Relaxed structures: Pb(001) on Ta-ended TaN(0001) (tungsten carbide structure)

The metal film is strained to fit the substrate, and the learned potential PET-MAD placed it. DFT then relaxed the substrate's upper half and the film's two nearest planes, with the rest of the film rigid.

The interface (42 N, 32 Pb and 42 Ta atoms), relaxed in r2SCAN+rVV10:
116
Lattice="4.3948 -2.5373 0 10.2544 17.7611 0 0 0 27.855" pbc="T T F"
N 2.931 -1.691 5.5
N 1.466 0.846 5.5
N 4.396 0.846 5.5
N 2.931 3.384 5.5
N 5.861 3.384 5.5
N 4.396 5.921 5.5
N 7.326 5.921 5.5
N 5.861 8.458 5.5
N 8.79 8.458 5.5
N 7.325 10.995 5.5
N 10.255 10.995 5.5
N 8.79 13.533 5.5
N 11.72 13.533 5.5
N 10.255 16.07 5.5
Ta 0 0 6.539
Ta 2.93 0 6.539
Ta 1.465 2.537 6.539
Ta 4.395 2.537 6.539
Ta 2.93 5.074 6.539
Ta 5.86 5.074 6.539
Ta 4.395 7.612 6.539
Ta 7.325 7.612 6.539
Ta 5.86 10.149 6.539
Ta 8.79 10.149 6.539
Ta 7.325 12.686 6.539
Ta 10.255 12.686 6.539
Ta 8.79 15.224 6.539
Ta 11.72 15.224 6.539
N 2.93 -1.692 8.089
N 1.465 0.846 8.089
N 4.395 0.846 8.089
N 2.93 3.383 8.089
N 5.86 3.383 8.089
N 4.395 5.92 8.089
N 7.325 5.92 8.089
N 5.86 8.458 8.089
N 8.79 8.458 8.089
N 7.325 10.995 8.089
N 10.254 10.995 8.089
N 8.79 13.532 8.089
N 11.719 13.532 8.089
N 10.254 16.07 8.089
Ta 0 -0.001 9.489
Ta 2.928 0 9.488
Ta 5.859 0.001 9.488
Ta 4.396 2.537 9.49
Ta 2.931 5.074 9.491
Ta 5.858 5.074 9.488
Ta 8.787 5.076 9.487
Ta 7.324 7.614 9.487
Ta 5.861 10.149 9.49
Ta 8.79 10.148 9.49
Ta 11.717 10.149 9.487
Ta 10.253 12.688 9.487
Ta 8.79 15.224 9.489
Ta 11.721 15.223 9.491
N 2.933 -1.687 10.922
N 4.387 0.842 10.919
N 1.463 0.852 10.916
N 2.934 3.377 10.922
N 5.872 3.378 10.927
N 4.391 5.93 10.918
N 7.318 5.925 10.912
N 8.798 8.449 10.926
N 5.848 8.456 10.918
N 7.333 10.994 10.923
N 10.252 11.004 10.919
N 8.783 13.532 10.915
N 11.714 13.528 10.92
N 10.267 16.062 10.93
Ta 0.006 0.001 12.362
Ta 2.931 0.014 12.367
Ta 5.849 -0.012 12.364
Ta 4.406 2.531 12.365
Ta 2.944 5.061 12.371
Ta 5.862 5.089 12.359
Ta 8.778 5.084 12.365
Ta 7.31 7.604 12.359
Ta 5.877 10.144 12.369
Ta 8.801 10.139 12.365
Ta 11.722 10.165 12.363
Ta 10.242 12.681 12.367
Ta 8.786 15.217 12.361
Ta 11.736 15.214 12.374
Pb 3.945 -1.011 14.894
Pb 2.893 2.49 14.889
Pb 6.175 3.57 14.881
Pb 5.629 6.857 14.895
Pb 8.771 7.976 14.887
Pb 7.989 11.405 14.884
Pb 11.616 12.218 14.896
Pb 10.335 15.959 14.874
Pb 1.515 0.325 17.323
Pb 4.955 1.326 17.305
Pb 3.947 4.849 17.287
Pb 6.53 9.28 17.288
Pb 10.047 10.184 17.296
Pb 9.225 13.643 17.337
Pb 12.54 14.687 17.293
Pb 7.603 5.692 17.353
Pb 3.713 -0.939 19.693
Pb 2.798 2.55 19.693
Pb 6.277 3.502 19.693
Pb 5.361 6.99 19.693
Pb 8.84 7.942 19.693
Pb 7.925 11.431 19.693
Pb 11.404 12.382 19.693
Pb 10.488 15.871 19.693
Pb 1.516 0.33 22.169
Pb 4.995 1.282 22.169
Pb 4.079 4.77 22.169
Pb 7.559 5.722 22.169
Pb 6.643 9.211 22.169
Pb 10.122 10.162 22.169
Pb 9.207 13.651 22.169
Pb 12.686 14.602 22.169

The strained film alone (32 Pb atoms), relaxed in r2SCAN+rVV10:
32
Lattice="4.3948 -2.5373 0 10.2544 17.7611 0 0 0 27.855" pbc="T T F"
Pb 3.755 -0.928 14.907
Pb 2.8 2.501 14.916
Pb 6.21 3.581 14.945
Pb 5.372 6.982 14.934
Pb 8.751 7.937 14.945
Pb 7.94 11.471 14.931
Pb 11.427 12.37 14.922
Pb 10.39 15.926 14.946
Pb 1.51 0.331 17.148
Pb 4.976 1.297 17.146
Pb 4.025 4.808 17.143
Pb 7.588 5.704 17.149
Pb 6.596 9.236 17.144
Pb 10.095 10.172 17.141
Pb 9.214 13.643 17.149
Pb 12.62 14.637 17.149
Pb 3.713 -0.939 19.693
Pb 2.798 2.55 19.693
Pb 6.277 3.502 19.693
Pb 5.361 6.99 19.693
Pb 8.84 7.942 19.693
Pb 7.925 11.431 19.693
Pb 11.404 12.382 19.693
Pb 10.488 15.871 19.693
Pb 1.516 0.33 22.169
Pb 4.995 1.282 22.169
Pb 4.079 4.77 22.169
Pb 7.559 5.722 22.169
Pb 6.643 9.211 22.169
Pb 10.122 10.162 22.169
Pb 9.207 13.651 22.169
Pb 12.686 14.602 22.169

The substrate's slab alone (42 N and 42 Ta atoms), relaxed in r2SCAN+rVV10:
84
Lattice="4.3948 -2.5373 0 10.2544 17.7611 0 0 0 27.855" pbc="T T F"
N 2.931 -1.691 5.5
N 1.466 0.846 5.5
N 4.396 0.846 5.5
N 2.931 3.384 5.5
N 5.861 3.384 5.5
N 4.396 5.921 5.5
N 7.326 5.921 5.5
N 5.861 8.458 5.5
N 8.79 8.458 5.5
N 7.325 10.995 5.5
N 10.255 10.995 5.5
N 8.79 13.533 5.5
N 11.72 13.533 5.5
N 10.255 16.07 5.5
Ta 0 0 6.539
Ta 2.93 0 6.539
Ta 1.465 2.537 6.539
Ta 4.395 2.537 6.539
Ta 2.93 5.074 6.539
Ta 5.86 5.074 6.539
Ta 4.395 7.612 6.539
Ta 7.325 7.612 6.539
Ta 5.86 10.149 6.539
Ta 8.79 10.149 6.539
Ta 7.325 12.686 6.539
Ta 10.255 12.686 6.539
Ta 8.79 15.224 6.539
Ta 11.72 15.224 6.539
N 2.93 -1.692 8.089
N 1.465 0.846 8.089
N 4.395 0.846 8.089
N 2.93 3.383 8.089
N 5.86 3.383 8.089
N 4.395 5.92 8.089
N 7.325 5.92 8.089
N 5.86 8.458 8.089
N 8.79 8.458 8.089
N 7.325 10.995 8.089
N 10.254 10.995 8.089
N 8.79 13.532 8.089
N 11.719 13.532 8.089
N 10.254 16.07 8.089
Ta 0 0 9.496
Ta 2.93 -0.001 9.496
Ta 1.465 2.537 9.496
Ta 4.394 2.537 9.496
Ta 2.93 5.074 9.496
Ta 5.859 5.074 9.496
Ta 4.394 7.611 9.496
Ta 7.324 7.611 9.496
Ta 5.859 10.149 9.496
Ta 8.789 10.149 9.496
Ta 7.324 12.686 9.496
Ta 10.254 12.686 9.496
Ta 8.789 15.223 9.496
Ta 11.719 15.223 9.496
N 2.93 -1.692 10.913
N 1.465 0.846 10.913
N 4.395 0.845 10.913
N 2.93 3.383 10.913
N 5.86 3.383 10.913
N 4.395 5.92 10.913
N 7.325 5.92 10.913
N 5.86 8.457 10.913
N 8.789 8.457 10.913
N 7.325 10.995 10.913
N 10.254 10.995 10.913
N 8.789 13.532 10.913
N 11.719 13.532 10.913
N 10.254 16.069 10.913
Ta 2.926 -0.003 12.369
Ta 5.856 -0.003 12.369
Ta 4.391 2.535 12.369
Ta 7.321 2.534 12.369
Ta 5.856 5.072 12.369
Ta 8.786 5.072 12.369
Ta 7.321 7.609 12.369
Ta 10.251 7.609 12.369
Ta 8.786 10.146 12.369
Ta 11.716 10.146 12.369
Ta 10.251 12.684 12.369
Ta 13.181 12.684 12.369
Ta 11.716 15.221 12.369
Ta 14.646 15.221 12.369

The strained film alone (32 Pb atoms), relaxed in r2SCAN+rVV10:
32
Lattice="4.3948 -2.5373 0 10.2544 17.7611 0 0 0 27.855" pbc="T T F"
Pb 3.726 -0.954 14.562
Pb 2.81 2.535 14.562
Pb 6.29 3.486 14.562
Pb 5.374 6.975 14.562
Pb 8.853 7.927 14.562
Pb 7.937 11.415 14.562
Pb 11.417 12.367 14.562
Pb 10.501 15.856 14.562
Pb 1.528 0.315 16.777
Pb 5.007 1.266 16.777
Pb 4.091 4.755 16.777
Pb 7.57 5.707 16.777
Pb 6.655 9.195 16.777
Pb 10.134 10.147 16.777
Pb 9.218 13.636 16.777
Pb 12.698 14.587 16.777
Pb 3.726 -0.952 19.343
Pb 2.811 2.537 19.343
Pb 6.29 3.489 19.343
Pb 5.374 6.977 19.343
Pb 8.853 7.929 19.343
Pb 7.938 11.418 19.343
Pb 11.417 12.369 19.343
Pb 10.501 15.858 19.343
Pb 1.529 0.317 21.82
Pb 5.008 1.269 21.82
Pb 4.092 4.757 21.82
Pb 7.572 5.709 21.82
Pb 6.656 9.197 21.82
Pb 10.135 10.149 21.82
Pb 9.219 13.638 21.82
Pb 12.699 14.589 21.82
